Relaxed structures from a DFT study of Si on C's site near the interface of SiO2 on 4H-SiC(1-100)

They can include metastable forms and reference structures, such as a clean host or a free molecule. Learned potentials proposed many of the starting structures, and made any amorphous part.

A periodic cell (C159H8O138Si225), relaxed in HSE06:
530
Lattice="12.3112 10.0772 0 -12.3112 10.0772 0 -0.1149 0.7693 25.09" pbc="T T T"
Si -4.682 5.17 0.197
Si 4.531 5.28 0.188
C -4.54 7.075 0.209
C 7.769 7.073 0.208
C -7.702 7.197 0.177
C 4.611 7.193 0.166
H -9.273 10.03 0.193
H 3.04 10.027 0.183
Si -4.682 15.245 0.198
Si 4.532 15.361 0.19
Si 1.484 5.29 0.327
C 1.494 7.18 0.252
Si 1.484 15.372 0.329
C 1.497 17.261 0.258
Si -1.559 5.144 0.37
C -1.563 7.036 0.382
Si -1.56 15.224 0.368
C -1.565 17.116 0.383
Si 3.03 2.785 1.136
C -3.156 4.542 1.143
Si -9.251 7.764 1.149
Si -6.14 7.774 1.067
Si 3.061 7.761 1.14
Si 6.17 7.771 1.064
Si 6.101 12.77 1.149
Si 3.031 12.864 1.131
C -3.156 14.619 1.142
C -6.233 14.656 1.063
C 6.08 14.656 1.062
Si -0.011 2.648 1.175
Si -3.121 2.697 1.242
C -0.006 4.534 1.188
C 3.038 4.678 1.197
Si -3.092 7.757 1.211
Si -0.026 7.758 1.197
Si 9.218 7.757 1.213
C -9.265 9.632 1.216
C -0.074 9.636 1.208
C 3.047 9.63 1.207
C -6.141 9.657 1.178
C -3.118 9.653 1.197
C 6.173 9.655 1.173
C 9.198 9.653 1.197
Si -0.013 12.724 1.168
Si -6.213 12.771 1.155
Si -3.124 12.774 1.24
C -0.007 14.612 1.185
C 3.039 14.757 1.196
Si -0.026 17.838 1.198
C -0.071 19.716 1.212
C 1.533 2.088 2.045
Si -7.716 10.282 2.038
Si 1.503 10.271 2.05
Si 4.596 10.281 2.03
C -7.759 12.181 2.018
C 1.532 12.165 2.036
C 4.554 12.18 2.01
C -1.563 2.081 2.086
Si -10.809 10.272 2.058
Si -4.644 10.269 2.104
Si -1.586 10.263 2.107
Si 7.669 10.268 2.101
Si 10.728 10.264 2.111
C -4.676 12.165 2.079
C -1.565 12.158 2.08
C 7.637 12.164 2.077
Si -6.199 5.219 2.881
Si -3.129 5.213 2.925
Si 6.111 5.219 2.883
C -6.16 7.118 2.863
C 3.055 7.139 2.927
C 6.15 7.118 2.861
Si -3.13 15.29 2.924
C 3.054 17.217 2.933
Si -0.026 5.201 2.958
Si 3.046 5.252 2.958
C -3.101 7.108 2.959
C -0.023 7.101 2.954
Si -0.027 15.278 2.956
Si 3.046 15.33 2.957
C -3.102 17.186 2.96
C -0.024 17.179 2.954
Si -1.567 2.704 3.845
Si 1.514 2.708 3.827
C -4.667 4.595 3.805
C -1.582 4.591 3.823
C 4.586 4.602 3.813
Si -4.646 7.737 3.818
Si -1.562 7.732 3.843
Si 1.514 7.748 3.831
Si 7.664 7.737 3.817
Si -7.707 7.755 3.791
Si 4.605 7.753 3.788
C -10.811 9.636 3.834
C -7.716 9.643 3.816
C 1.501 9.636 3.826
C 4.596 9.642 3.809
Si -7.742 12.788 3.808
Si -4.66 12.785 3.836
Si -1.569 12.782 3.838
Si 1.513 12.785 3.817
Si 4.571 12.788 3.799
Si 7.652 12.785 3.834
C -4.667 14.673 3.807
C -1.583 14.669 3.821
C 1.512 14.675 3.846
C 4.586 14.679 3.809
Si -1.562 17.81 3.845
Si 1.513 17.826 3.834
C 1.513 4.597 3.85
C -4.643 9.625 3.856
C -1.575 9.621 3.86
C 7.67 9.625 3.854
C 10.738 9.622 3.865
Si -0.03 0.186 4.733
C -0.028 2.083 4.722
Si -9.264 10.263 4.71
Si -6.188 10.266 4.715
Si -3.108 10.261 4.737
Si -0.031 10.263 4.723
Si 3.048 10.263 4.699
Si 6.124 10.265 4.709
Si 9.204 10.26 4.739
C -9.269 12.159 4.712
C -6.199 12.159 4.695
C -3.111 12.158 4.718
C -0.029 12.16 4.709
C 3.043 12.159 4.697
C 6.111 12.159 4.688
C 9.2 12.157 4.72
Si -4.657 5.228 5.585
Si -1.577 5.226 5.599
Si 1.503 5.227 5.622
Si 4.585 5.228 5.588
C -7.717 7.126 5.577
C -4.647 7.12 5.591
C -1.568 7.116 5.613
C 1.509 7.121 5.612
C 4.595 7.125 5.574
C 7.665 7.119 5.591
Si -4.655 15.305 5.587
Si -1.577 15.304 5.598
Si 1.502 15.306 5.618
Si 4.584 15.307 5.583
C -1.567 17.195 5.615
C 1.508 17.2 5.614
Si -0.037 2.708 6.495
Si 3.036 2.707 6.484
C -3.113 4.596 6.478
C -0.047 4.597 6.501
C 3.048 4.597 6.5
Si -6.182 7.748 6.472
Si -3.108 7.746 6.489
Si -0.035 7.743 6.502
Si 3.055 7.743 6.482
Si 6.13 7.746 6.472
C -9.27 9.634 6.487
C -6.184 9.635 6.484
C -3.102 9.633 6.504
C -0.034 9.631 6.495
C 3.042 9.631 6.476
C 6.127 9.633 6.478
C 9.21 9.634 6.506
Si -6.19 12.783 6.46
Si -3.105 12.785 6.488
Si -0.039 12.786 6.479
Si 3.037 12.785 6.465
Si 6.117 12.783 6.452
Si 9.204 12.784 6.491
C -6.193 14.671 6.463
C -3.11 14.674 6.479
C -0.047 14.676 6.496
C 3.047 14.676 6.492
C 6.114 14.671 6.459
Si -3.108 17.822 6.49
Si -0.034 17.822 6.508
Si 3.054 17.822 6.487
C -0.033 19.71 6.506
Si 4.584 10.262 7.346
C -7.725 12.157 7.328
C -4.649 12.159 7.348
C 1.492 12.158 7.35
C 4.581 12.155 7.316
C 7.654 12.158 7.342
C -1.567 2.09 7.399
C 1.491 2.083 7.381
Si -10.809 10.265 7.387
Si -7.726 10.263 7.359
Si -4.644 10.266 7.37
Si -1.563 10.27 7.39
Si 1.502 10.264 7.368
Si 7.666 10.264 7.367
Si 10.747 10.268 7.401
C -1.564 12.167 7.388
C -6.174 7.12 8.238
C 6.139 7.118 8.239
Si -6.191 15.304 8.228
Si 6.111 15.305 8.224
Si -3.115 5.232 8.252
Si -0.059 5.228 8.281
Si 3.048 5.224 8.284
C -3.109 7.125 8.263
C -0.047 7.121 8.285
C 3.056 7.119 8.269
Si -3.107 15.307 8.257
Si -0.056 15.305 8.279
Si 3.045 15.302 8.277
C -3.108 17.2 8.262
C -0.043 17.198 8.291
C 3.054 17.198 8.272
C -4.668 4.598 9.082
Si -7.694 7.735 9.137
Si 1.505 7.745 9.145
Si 4.618 7.737 9.135
Si 7.668 7.749 9.146
Si -4.645 7.753 9.144
C -7.721 9.62 9.123
C -4.635 9.637 9.141
C 1.494 9.631 9.145
C 4.588 9.618 9.109
C 7.673 9.633 9.138
Si -7.719 12.784 9.079
Si -4.647 12.788 9.113
Si 1.479 12.775 9.117
Si 4.58 12.782 9.065
Si 7.645 12.787 9.104
C -4.657 14.675 9.091
C 1.481 14.665 9.143
Si -1.577 2.717 9.184
Si 1.48 2.7 9.16
C -1.6 4.611 9.202
C 1.479 4.59 9.152
C 4.609 4.598 9.16
Si -1.59 7.758 9.175
C -10.816 9.636 9.167
C -1.559 9.644 9.167
C 10.752 9.64 9.179
Si -1.562 12.79 9.175
C -1.59 14.679 9.201
C 4.598 14.67 9.154
Si -1.591 17.826 9.178
Si 1.507 17.822 9.161
C -9.251 12.131 9.93
C 3.042 12.124 9.899
C 6.093 12.146 9.94
C -6.199 12.15 9.949
Si -9.256 10.23 10.021
Si 3.053 10.23 9.994
Si -6.187 10.267 9.99
Si -3.098 10.279 10.039
Si 6.119 10.264 9.98
Si 9.207 10.273 10.04
C -3.115 12.161 10.01
C 9.172 12.156 9.999
C -0.038 2.105 10.139
Si -0.027 10.272 10.076
C -0.019 12.173 10.097
Si -0.029 20.345 10.103
Si -4.687 5.241 10.824
Si -4.662 15.314 10.837
Si 1.47 5.244 10.911
C -7.64 7.101 10.912
C -4.641 7.139 10.925
C 1.507 7.133 10.92
C 4.666 7.128 10.92
C 7.673 7.134 10.928
Si 1.473 15.303 10.912
C 1.511 17.193 10.939
Si 4.66 5.24 10.962
Si -1.635 5.291 10.993
C -1.619 7.173 10.981
Si -1.606 15.323 11.006
Si 4.638 15.29 10.962
C -1.626 17.209 10.972
Si -9.2 12.829 11.623
Si 3.02 12.771 11.598
C 3.053 4.635 11.713
C 6.128 9.678 11.746
Si -6.212 12.761 11.696
Si 6.03 12.751 11.689
C 3.025 14.656 11.728
C -3.221 4.569 11.759
Si 3.101 7.707 11.753
Si -6.142 7.808 11.823
Si -0.039 7.768 11.797
Si 6.172 7.809 11.824
C -9.218 9.537 11.781
C 3.067 9.574 11.772
C -6.178 9.683 11.757
C -3.093 9.702 11.828
C 9.209 9.69 11.83
Si -3.094 12.762 11.781
Si 9.128 12.764 11.76
C -6.097 14.634 11.846
C -3.196 14.64 11.78
C 6.188 14.622 11.83
Si 3.128 17.747 11.764
Si -0.068 17.802 11.791
Si -0.206 2.839 11.933
C -0.106 4.71 11.901
Si -3.15 7.831 11.859
C -0.023 9.629 11.874
Si -0.018 12.821 11.912
C -0.057 14.713 11.914
Si -3.15 17.893 11.864
C -0.047 19.656 11.874
Si 4.581 10.279 12.632
C 1.604 12.122 12.647
C -7.731 12.195 12.613
C -4.685 12.199 12.617
C 4.491 12.166 12.576
C 7.546 12.196 12.607
C -1.716 2.082 12.704
Si 1.567 10.217 12.679
Si -7.72 10.293 12.651
Si -4.663 10.337 12.657
Si 7.632 10.334 12.651
C -1.575 12.162 12.705
Si -10.747 9.952 12.764
Si -1.551 10.292 12.787
Si 10.748 10.283 12.79
Si 1.554 2.075 13.105
O -3.64 4.943 13.115
O -3.615 15.032 13.132
O 3.253 6.959 13.217
O 3.322 16.978 13.217
O -0.061 7.121 13.307
O -0.147 17.147 13.291
Si 3.01 5.361 13.415
Si 2.986 15.401 13.433
O -5.927 7.512 13.45
O 6.385 7.507 13.455
O -3.344 7.571 13.489
Si -5.151 14.524 13.516
Si 7.132 14.518 13.485
O -3.346 17.655 13.499
Si 0.076 5.526 13.599
Si 0.06 15.564 13.602
H -1.77 2.47 13.729
H -1.643 12.559 13.726
O -4.971 12.911 13.85
O 2.107 12.596 13.929
O 7.292 12.911 13.85
H 4.621 9.824 14.035
O 1.569 5.191 14.116
O -10.542 9.146 14.147
H -7.7 9.849 14.06
Si 3.746 12.846 14.115
O -4.7 9.733 14.172
O 1.749 9.697 14.205
O 7.6 9.74 14.17
Si -8.314 12.924 14.213
O 1.552 15.339 14.157
O 4.078 4.493 14.274
Si -4.654 8.108 14.319
Si 7.654 8.115 14.327
O 3.978 14.466 14.319
O 2.4 2.513 14.446
O -1.478 9.827 14.36
O 10.891 9.828 14.368
O -5.725 5.116 14.806
O -0.883 5.114 14.83
O -0.91 15.148 14.823
O -5.704 15.129 14.873
O 4.199 12.155 15.476
O -7.599 12.325 15.503
O 2.824 7.724 15.748
Si 1.793 8.987 15.654
Si 1.782 18.834 15.697
O -4.641 7.835 15.912
O 7.659 7.854 15.922
Si -1.102 9.417 15.888
O 2.782 17.57 15.911
Si -1.091 19.475 15.905
O 0.262 8.53 15.956
O 0.225 18.523 16.047
O -1.19 3.09 16.445
Si -0.862 4.675 16.388
Si -0.898 14.768 16.395
Si -6.126 15.245 16.429
Si 6.202 15.164 16.368
O 5.144 6.413 16.494
O -1.25 13.193 16.494
O -7.137 6.317 16.577
O -2.332 8.682 16.608
O 9.95 8.723 16.601
O -9.942 9.998 16.587
O 2.326 10.085 16.73
Si 4.025 7.511 16.835
O -0.77 10.706 16.783
O 11.587 10.684 16.788
Si -8.269 7.384 16.937
Si 4.268 12.888 16.917
Si -7.919 12.908 16.979
O 5.594 13.785 16.951
O 3.071 3.755 17.099
O 0.595 4.881 17.1
O -4.701 5.16 17.097
O -7.657 8.905 17.093
O 4.661 9.008 17.086
O 0.555 14.994 17.109
O -4.715 15.368 17.138
O -2.022 5.441 17.195
Si -3.787 8.345 17.228
Si 8.51 8.376 17.239
O 3.053 13.924 17.151
O -6.722 13.953 17.22
O -2.04 15.574 17.185
Si -0.542 2.018 17.47
Si -0.559 12.111 17.474
Si -8.689 10.069 17.631
O 1.01 2.377 17.732
Si 3.629 10.131 17.704
O 0.997 12.491 17.691
Si 1.645 3.865 17.829
Si 1.605 13.986 17.843
O -8.055 11.546 17.851
O 4.244 11.614 17.917
Si -3.43 5.502 17.988
O -4.507 9.618 17.984
O 7.779 9.649 17.98
Si -3.424 15.637 18.016
O 3.283 7.097 18.219
O -3.637 7.104 18.296
O -3.61 17.242 18.337
O 3.362 17.072 18.355
O -1.232 2.135 18.917
O -1.202 12.207 18.943
O -9.177 9.561 19.091
O -3.426 4.366 19.155
O 3.216 9.591 19.174
O -3.413 14.465 19.153
O 1.888 4.294 19.368
O 1.827 14.388 19.387
Si -4.263 10.21 19.511
Si 8.02 10.213 19.517
Si -8.964 8.032 19.597
Si 3.361 8.017 19.552
O -2.693 9.799 19.641
O 9.591 9.802 19.646
O -4.395 11.875 19.774
O 7.893 11.872 19.801
O 4.837 7.775 20.146
O -7.494 7.901 20.23
Si -3.733 13.341 20.311
Si 8.567 13.335 20.323
O -0.586 8.175 20.361
O -0.612 18.252 20.375
Si -1.008 2.172 20.52
O 2.112 7.633 20.47
O -5.258 9.341 20.506
O 7.017 9.324 20.487
Si -1 12.246 20.546
O 2.087 17.74 20.505
Si -1.612 9.384 20.764
Si -1.635 19.467 20.765
Si 1.25 4.335 20.853
Si 1.226 14.425 20.883
O 0.224 3.095 20.994
O 0.443 5.741 21.017
O 0.215 13.176 21.046
O -2.383 2.809 21.078
Si 0.644 7.35 21.066
Si -6.174 8.114 21.12
Si 6.116 8.075 21.079
O -0.759 10.732 21.073
O 11.54 10.736 21.054
O -2.384 12.884 21.081
O 0.422 15.831 21.053
Si 0.619 17.44 21.091
O -5.381 6.699 21.262
O 6.94 6.685 21.26
O -4.508 14.268 21.436
O 7.796 14.274 21.439
O 2.452 4.146 21.956
O -2.604 8.971 21.961
O 9.687 8.985 21.968
O 2.453 14.239 21.957
Si -4.509 5.66 22.171
Si -4.503 15.73 22.173
O -3.069 6.434 22.36
O -3.068 16.514 22.364
O 5.48 8.35 22.532
O 0.649 7.88 22.58
O -6.772 8.373 22.593
O 0.624 17.976 22.602
Si -2.918 7.892 23.085
O -9.367 8.966 23.139
O 2.936 8.984 23.143
Si -2.934 17.975 23.086
Si 2.746 4.509 23.505
Si 2.75 14.596 23.506
Si -7.832 8.942 23.646
Si 4.476 8.936 23.628
O -4.992 5.476 23.721
Si 1.407 8.788 23.659
O -11.538 10.304 23.709
O 0.753 10.291 23.699
O -4.988 15.546 23.723
Si 1.414 18.871 23.667
O 4.093 5.421 23.77
O -7.36 10.512 23.771
O 4.977 10.495 23.755
O 4.096 15.507 23.771
O 1.461 5.417 23.921
O -4.285 8.243 23.931
O 8.003 8.24 23.926
O -1.825 10.945 23.915
O 10.499 10.948 23.917
O -4.671 10.979 23.884
O 7.654 10.98 23.882
O 1.463 15.503 23.921
H -1.623 5.499 24.05
H -1.624 15.58 24.047
O -1.644 8.11 24.067
O -1.664 18.197 24.071
Si -0.324 1.037 24.587
O 2.861 3.265 24.581
Si -0.334 11.109 24.581
Si -6.143 11.202 24.578
Si 6.179 11.196 24.572
Si -3.247 11.285 24.623
Si 9.076 11.286 24.624
O 2.864 13.348 24.576
O -0.088 2.653 24.788
O -0.094 12.726 24.781
O -6.352 12.809 24.767
O 5.964 12.803 24.762
O -3.234 12.904 24.831
O 9.088 12.905 24.833
